Relaxed surfaces of ThBaSnO (P4/nmm)

Miller indices refer to the conventional cell with roughly a = 4.7 Å, c = 9.5 Å. A slab's termination, or an adsorbate's site, needn't be the most stable one. Unless it was free, the lattice is the bulk crystal's, which may come from another functional.

A (001) slab (4 Ba, 4 O, 4 Sn and 4 Th atoms), relaxed in r2SCAN+rVV10:
16
Lattice="4.8323 0 0 0 4.8323 0 0 0 32.2776" pbc="T T F"
Ba 1.208 1.208 7.936
Sn 3.624 3.624 8.753
O 1.208 1.208 10.678
Th 3.624 1.208 11.268
Th 1.208 3.624 11.268
O 3.624 3.624 11.829
Sn 1.208 1.208 13.775
Ba 3.624 3.624 14.63
Ba 1.208 1.208 17.648
Sn 3.624 3.624 18.503
O 1.208 1.208 20.449
Th 3.624 1.208 21.01
Th 1.208 3.624 21.01
O 3.624 3.624 21.6
Sn 1.208 1.208 23.524
Ba 3.624 3.624 24.341
